Relaxed point defects in Zn4In3Al3Sb2N12 (P1)

Each is one defect in a periodic cell, named by the atoms that it adds and removes. Nearby atoms may have rearranged, and its site needn't be the most stable one. Unless it was free, the lattice is the bulk crystal's, which may come from another functional.

One N vacancy (Al12In12N47Sb8Zn16, charge +1), loosely relaxed in r2SCAN+rVV10:
95
Lattice="-0.0058 -0.0046 -10.6788 -4.9916 8.5647 -5.3384 8.3414 8.5665 -5.3312" pbc="T T T"
N 1.507 14.17 -19.337
N 3.376 17.049 -19.218
Al -0.018 13.209 -18.709
In 3.384 13.272 -18.693
N -1.476 10.513 -16.788
N 5.187 10.517 -16.792
N 0.014 13.189 -16.769
N 1.476 10.536 -16.648
N 3.312 13.4 -16.528
Zn 5.046 8.671 -16.009
In 3.378 11.272 -15.995
Al -0.037 11.393 -15.991
Al 6.63 11.39 -16.001
Sb 1.573 14.226 -16.011
Zn -1.778 8.781 -15.943
N -0.127 11.481 -14.093
N 6.542 11.497 -14.094
N -0.174 5.629 -14.022
N -3.15 5.747 -13.952
N 3.528 5.752 -13.955
N -1.621 8.679 -13.964
N 5.041 8.69 -13.968
N 1.511 14.174 -13.999
N 1.679 8.47 -13.895
N 3.434 11.235 -13.854
N 3.378 17.052 -13.865
Al -1.681 4.649 -13.402
In 1.693 4.727 -13.407
Al -0.01 13.209 -13.371
In 3.388 13.27 -13.362
Zn -0.038 7.586 -13.307
Zn 6.633 7.604 -13.345
Sb -3.242 7.666 -13.312
Sb 3.441 7.679 -13.331
Al -1.583 10.512 -13.323
Zn 1.588 10.529 -13.323
Al 5.093 10.507 -13.328
N 5.214 10.553 -11.45
N -1.659 4.63 -11.45
N -1.491 10.54 -11.447
N 0.02 13.202 -11.435
N -0.172 2.004 -11.304
N -0.114 7.515 -11.292
N 6.556 7.504 -11.332
N -3.248 7.62 -11.322
N 3.429 7.634 -11.339
N 1.509 10.586 -11.299
N 1.648 4.87 -11.226
N 3.33 13.432 -11.199
In 1.688 2.766 -10.669
Sb -0.102 5.647 -10.695
Zn -3.273 5.714 -10.679
Zn 3.399 5.735 -10.678
In 1.629 8.593 -10.701
In 8.267 8.595 -10.684
Zn -1.641 8.693 -10.689
Zn 5.056 8.69 -10.69
In 3.399 11.303 -10.659
Al -0.033 11.398 -10.664
Al 6.664 11.433 -10.659
Sb 1.581 14.227 -10.671
N -0.126 11.486 -8.755
N 6.545 11.488 -8.754
N -0.157 5.618 -8.663
N -3.136 5.748 -8.62
N 3.526 5.751 -8.619
N -1.62 8.684 -8.605
N 5.04 8.69 -8.637
N 1.766 2.686 -8.527
N 1.699 8.484 -8.511
N 3.436 11.243 -8.512
Zn -0.023 7.607 -8.269
Zn -0.083 1.966 -7.993
Al -1.684 4.647 -8.017
In 1.719 4.708 -7.991
Zn 6.633 7.605 -8.007
Sb -3.235 7.669 -7.99
Sb 3.454 7.674 -7.984
Al -1.578 10.512 -7.994
Zn 1.593 10.548 -7.999
Al 5.091 10.507 -7.993
N -1.618 4.684 -6.09
N -0.164 2.018 -5.974
N 6.552 7.505 -5.993
N -3.194 7.62 -5.992
N 3.403 7.625 -5.989
N 1.628 4.895 -5.841
Sb -0.086 5.862 -5.376
In 1.595 8.563 -5.354
In 1.687 2.768 -5.313
Zn -3.251 5.711 -5.33
Zn 3.403 5.717 -5.334
In 8.275 8.578 -5.347
N 1.768 2.683 -3.167
Zn -0.084 1.974 -2.648

One N vacancy (Al12In12N47Sb8Zn16, charge -1), loosely relaxed in r2SCAN+rVV10:
95
Lattice="-0.0058 -0.0046 -10.6788 -4.9916 8.5647 -5.3384 8.3414 8.5665 -5.3312" pbc="T T T"
N 1.507 14.169 -19.336
N 3.392 17.025 -19.221
Al -0.031 13.223 -18.715
In 3.392 13.271 -18.69
N 5.203 10.517 -16.799
N -1.478 10.575 -16.799
N -0.01 13.232 -16.776
N 1.527 10.671 -16.651
N 3.342 13.42 -16.526
Zn -1.527 8.729 -16.031
Zn 5.021 8.665 -16.027
In 3.401 11.267 -15.983
Al -0.024 11.433 -16.011
Al 6.646 11.374 -15.997
Sb 1.584 14.211 -16.018
N -0.14 11.504 -14.104
N 6.55 11.466 -14.098
N 3.517 5.756 -13.967
N 1.674 8.501 -13.974
N -1.601 8.684 -13.992
N 5.047 8.68 -13.985
N 1.506 14.173 -14.001
N -0.161 5.566 -13.935
N -3.129 5.732 -13.948
N 3.401 17.032 -13.857
N 3.451 11.246 -13.838
Al -1.672 4.618 -13.356
In 1.701 4.712 -13.367
Zn -0.006 7.567 -13.351
Sb 3.404 7.701 -13.385
Zn 1.584 10.518 -13.369
Al -0.029 13.224 -13.372
In 3.39 13.28 -13.358
Zn 6.632 7.605 -13.342
Sb -3.203 7.665 -13.332
Al -1.581 10.51 -13.337
Al 5.096 10.485 -13.325
N -1.49 10.54 -11.458
N -1.654 4.623 -11.405
N 3.406 7.628 -11.383
N 5.183 10.469 -11.45
N -0.011 13.225 -11.435
N -0.155 1.991 -11.299
N -0.11 7.52 -11.323
N 6.566 7.491 -11.327
N -3.216 7.625 -11.338
N 1.496 10.609 -11.334
N 1.637 4.866 -11.176
N 3.316 13.437 -11.195
Zn -3.256 5.727 -10.673
Sb -0.103 5.678 -10.653
Zn 3.38 5.757 -10.672
In 1.622 8.608 -10.728
Zn 5.03 8.633 -10.686
In 8.289 8.557 -10.678
Zn -1.611 8.694 -10.68
In 3.393 11.293 -10.68
Al -0.042 11.412 -10.678
Al 6.625 11.353 -10.662
Sb 1.565 14.23 -10.671
In 1.704 2.754 -10.646
N -0.126 11.502 -8.77
N 6.553 11.464 -8.745
N -3.134 5.748 -8.619
N -0.185 5.663 -8.61
N 3.508 5.764 -8.61
N 1.734 8.524 -8.585
N -1.594 8.693 -8.611
N 5.051 8.679 -8.633
N 1.758 2.694 -8.503
N 3.458 11.253 -8.537
Zn -0.08 1.943 -7.982
Al -1.701 4.616 -8.005
In 1.69 4.728 -7.964
Zn 6.641 7.603 -8.004
Sb -3.194 7.671 -7.977
Zn 0.029 7.691 -7.998
Sb 3.439 7.696 -7.967
Al -1.572 10.523 -7.997
Al 5.096 10.495 -7.997
Zn 1.61 10.569 -7.984
N -1.745 4.514 -6.112
N -0.17 1.975 -5.963
N 6.569 7.511 -5.986
N -3.128 7.63 -5.979
N 3.352 7.68 -5.982
N 1.575 4.879 -5.816
In 1.345 8.585 -5.52
In 8.321 8.561 -5.352
In 1.681 2.763 -5.318
Zn -3.24 5.692 -5.34
Sb -0.236 5.76 -5.334
Zn 3.332 5.763 -5.343
N 1.771 2.674 -3.175
Zn -0.07 1.959 -2.646

One N vacancy (Al12In12N47Sb8Zn16, atomic moments summing to 0.7 μB), loosely relaxed in r2SCAN+rVV10:
95
Lattice="-0.0058 -0.0046 -10.6788 -4.9916 8.5647 -5.3384 8.3414 8.5665 -5.3312" pbc="T T T"
N 1.508 14.166 -19.334
N 3.385 17.034 -19.216
Al -0.025 13.213 -18.709
In 3.387 13.264 -18.688
N -1.471 10.533 -16.79
N 5.197 10.514 -16.796
N 0.005 13.206 -16.77
N 1.51 10.605 -16.645
N 3.328 13.405 -16.524
Zn 5.031 8.665 -16.016
Zn -1.659 8.752 -15.968
In 3.392 11.262 -15.984
Al -0.025 11.408 -15.998
Al 6.64 11.377 -16.003
Sb 1.581 14.214 -16.012
N -0.134 11.491 -14.095
N 6.547 11.474 -14.1
N -0.173 5.605 -14.005
N -3.143 5.736 -13.95
N 3.525 5.754 -13.958
N -1.612 8.678 -13.965
N 5.049 8.681 -13.974
N 1.507 14.171 -13.998
N 1.686 8.492 -13.911
N 3.39 17.039 -13.857
N 3.445 11.239 -13.841
Al -1.675 4.632 -13.391
In 1.693 4.725 -13.403
Sb 3.427 7.689 -13.351
Al -0.021 13.216 -13.368
In 3.388 13.273 -13.359
Zn -0.016 7.578 -13.328
Zn 6.634 7.6 -13.34
Sb -3.224 7.66 -13.318
Al -1.581 10.51 -13.326
Zn 1.588 10.523 -13.342
Al 5.096 10.491 -13.325
N -1.654 4.621 -11.438
N 3.422 7.626 -11.353
N -1.492 10.538 -11.448
N 5.197 10.501 -11.449
N 0 13.213 -11.431
N -0.159 1.995 -11.3
N -0.111 7.512 -11.303
N 6.563 7.493 -11.326
N -3.231 7.617 -11.327
N 1.502 10.597 -11.311
N 1.645 4.864 -11.214
N 3.32 13.432 -11.197
In 1.701 2.758 -10.661
Zn -3.261 5.714 -10.677
Sb -0.1 5.653 -10.684
Zn 3.391 5.741 -10.674
In 1.628 8.598 -10.717
In 8.279 8.57 -10.677
Zn -1.626 8.69 -10.686
Zn 5.045 8.656 -10.681
In 3.398 11.297 -10.668
Al -0.038 11.404 -10.667
Al 6.643 11.383 -10.661
Sb 1.572 14.225 -10.668
N -0.126 11.491 -8.759
N 6.55 11.471 -8.75
N -0.172 5.621 -8.647
N -3.134 5.744 -8.621
N 3.515 5.756 -8.612
N -1.609 8.684 -8.603
N 5.042 8.68 -8.63
N 1.764 2.687 -8.518
N 1.709 8.497 -8.545
N 3.447 11.242 -8.523
Zn -0.005 7.62 -8.191
Zn -0.079 1.95 -7.988
Al -1.698 4.621 -8.013
In 1.707 4.712 -7.975
Zn 6.635 7.601 -8.001
Sb -3.216 7.664 -7.979
Sb 3.443 7.684 -7.965
Al -1.573 10.515 -7.992
Al 5.094 10.497 -7.994
Zn 1.601 10.552 -7.984
N -1.694 4.578 -6.104
N -0.166 1.989 -5.968
N 6.561 7.506 -5.986
N -3.16 7.621 -5.98
N 3.373 7.659 -5.977
N 1.597 4.889 -5.826
Sb -0.174 5.816 -5.385
In 1.446 8.567 -5.418
In 1.682 2.764 -5.312
Zn -3.248 5.694 -5.335
Zn 3.365 5.746 -5.337
In 8.298 8.567 -5.346
N 1.771 2.678 -3.167
Zn -0.076 1.964 -2.645

One N vacancy (Al12In12N47Sb8Zn16, charge +3), relaxed in r2SCAN+rVV10:
95
Lattice="-0.0058 -0.0046 -10.6788 -4.9916 8.5647 -5.3384 8.3414 8.5665 -5.3312" pbc="T T T"
N 1.528 14.182 -19.32
N 3.376 17.049 -19.235
Al -0.031 13.27 -18.778
In 3.393 13.249 -18.678
N -1.52 10.479 -16.839
N 5.221 10.512 -16.8
N -0.006 13.246 -16.821
N 1.559 10.567 -16.633
Al -0.004 11.399 -16.647
N 3.324 13.409 -16.523
Zn -1.648 8.646 -16.019
In 1.584 8.57 -16.006
Zn 5.052 8.673 -16.015
In 3.438 11.291 -16.012
Al 6.655 11.393 -16.009
Sb 1.588 14.226 -16.038
N 6.572 11.487 -14.105
N -0.176 5.617 -14.006
N -3.15 5.69 -13.982
N 3.503 5.766 -13.969
N -1.672 8.638 -13.967
N 5.051 8.686 -13.977
N 1.524 14.135 -14.023
N 1.707 8.472 -13.864
N 3.503 11.264 -13.883
N 3.378 17.054 -13.893
Al -1.68 4.621 -13.379
In 1.691 4.737 -13.346
Sb -3.28 7.584 -13.339
Zn -0.045 7.587 -13.339
Zn 6.643 7.627 -13.336
Sb 3.467 7.672 -13.312
Al 5.14 10.497 -13.337
In 3.414 13.28 -13.348
Zn 1.968 10.334 -13.165
Al -1.941 10.256 -13.138
N 5.207 10.521 -11.463
N -1.659 4.629 -11.444
N -3.256 7.606 -11.354
N -1.488 10.53 -11.412
N 0.019 13.237 -11.373
N -0.157 2.012 -11.318
N -0.126 7.501 -11.341
N 6.55 7.502 -11.329
N 3.421 7.646 -11.325
N 1.507 10.599 -11.294
N 1.652 4.867 -11.184
N 3.336 13.402 -11.194
In 1.702 2.744 -10.698
Zn -3.256 5.719 -10.669
Sb -0.109 5.659 -10.677
Zn 3.377 5.761 -10.671
Zn -1.642 8.615 -10.661
In 1.581 8.563 -10.698
In 8.278 8.585 -10.7
Zn 5.055 8.679 -10.681
Al -0.031 11.406 -10.655
Al 6.652 11.393 -10.676
In 3.431 11.295 -10.63
Sb 1.642 14.253 -10.631
N 6.56 11.478 -8.772
N -0.166 5.622 -8.665
N -0.129 11.492 -8.712
N 1.806 2.74 -8.559
N -3.137 5.743 -8.623
N 3.494 5.824 -8.607
N 1.648 8.513 -8.556
N -1.651 8.674 -8.649
N 5.045 8.695 -8.642
N 3.458 11.229 -8.503
Al -1.643 10.472 -8.057
Zn 1.64 10.51 -8.055
Zn -0.105 1.951 -8.012
Al -1.68 4.644 -8.039
In 1.694 4.755 -8.002
Zn -0.064 7.606 -8
Sb -3.243 7.664 -7.986
Zn 6.653 7.667 -8.014
Sb 3.399 7.79 -7.981
Al 5.125 10.504 -7.994
Al 4.984 5.15 -7.809
N -1.651 4.631 -6.107
N -0.153 2.012 -6.003
N -0.12 7.52 -5.989
N 6.548 7.497 -6.015
N -3.252 7.612 -5.997
N 3.417 7.665 -6
N 1.645 4.877 -5.855
Zn -3.252 5.715 -5.355
In 8.275 8.591 -5.367
In 1.664 2.776 -5.279
Sb -0.114 5.674 -5.337
Zn 3.351 5.791 -5.312
N 1.741 2.711 -3.169
Zn -0.094 1.959 -2.658

One N vacancy (Al12In12N47Sb8Zn16, charge +2, atomic moments summing to 0.4 μB), relaxed in r2SCAN+rVV10:
95
Lattice="-0.0058 -0.0046 -10.6788 -4.9916 8.5647 -5.3384 8.3414 8.5665 -5.3312" pbc="T T T"
N 1.516 14.179 -19.34
N 3.375 17.054 -19.228
Al -0.022 13.238 -18.761
In 3.389 13.274 -18.693
N -1.51 10.502 -16.82
N 5.209 10.516 -16.798
N 0.004 13.238 -16.808
N 1.54 10.571 -16.625
N 3.323 13.421 -16.532
Al -0.02 11.413 -16.389
Zn -1.637 8.654 -16.021
Zn 5.051 8.673 -16.015
In 3.424 11.303 -16.013
Al 6.645 11.396 -16.008
Sb 1.587 14.235 -16.025
N 6.555 11.49 -14.103
N -0.174 5.619 -14.005
N -3.145 5.726 -13.973
N 3.515 5.755 -13.969
N -1.647 8.669 -13.971
N 5.048 8.689 -13.973
N 1.511 14.154 -14.012
N 1.711 8.471 -13.877
N 3.485 11.267 -13.879
N 3.375 17.052 -13.888
Al -1.687 4.634 -13.379
In 1.699 4.728 -13.36
In 3.403 13.289 -13.351
Sb -3.259 7.633 -13.331
Zn -0.035 7.598 -13.342
Zn 6.64 7.615 -13.346
Sb 3.464 7.667 -13.317
Al 5.121 10.5 -13.333
Al -0.029 13.415 -13.277
Al -1.808 10.363 -13.214
Zn 1.888 10.369 -13.202
N 5.196 10.527 -11.458
N -1.662 4.634 -11.444
N -1.486 10.53 -11.427
N 0.012 13.216 -11.407
N -0.168 2.013 -11.319
N -0.117 7.507 -11.338
N 6.55 7.507 -11.335
N -3.249 7.619 -11.345
N 3.423 7.64 -11.329
N 1.51 10.587 -11.297
N 1.647 4.867 -11.197
N 3.327 13.414 -11.195
In 1.691 2.745 -10.687
Zn -3.26 5.729 -10.673
Sb -0.108 5.663 -10.68
Zn 3.377 5.754 -10.672
Zn -1.632 8.641 -10.669
In 1.596 8.566 -10.677
In 8.275 8.588 -10.696
Zn 5.051 8.68 -10.68
Al -0.029 11.403 -10.665
Al 6.642 11.398 -10.67
Sb 1.604 14.244 -10.664
In 3.415 11.304 -10.63
N 6.549 11.487 -8.766
N -0.17 5.621 -8.669
N -0.123 11.487 -8.747
N -3.139 5.752 -8.623
N 3.504 5.786 -8.616
N -1.635 8.686 -8.642
N 5.047 8.695 -8.64
N 1.766 2.719 -8.544
N 1.682 8.502 -8.533
N 3.447 11.244 -8.497
Zn -0.109 1.952 -8.003
Al -1.686 4.648 -8.04
In 1.693 4.745 -8.012
Zn -0.047 7.609 -8.005
Zn 6.642 7.639 -8.006
Sb -3.235 7.679 -7.988
Sb 3.432 7.732 -7.98
Al -1.608 10.491 -8.039
Zn 1.616 10.523 -8.025
Al 5.109 10.506 -7.993
N -1.658 4.637 -6.105
N -0.164 2.016 -5.99
N -0.116 7.517 -5.992
N 6.555 7.507 -6.005
N -3.245 7.624 -5.999
N 3.427 7.646 -5.995
N 1.643 4.871 -5.859
In 8.276 8.59 -5.361
In 1.677 2.759 -5.295
Zn -3.26 5.728 -5.349
Sb -0.11 5.671 -5.338
Zn 3.376 5.762 -5.33
In 1.606 8.568 -5.345
N 1.752 2.699 -3.172
Zn -0.092 1.962 -2.659
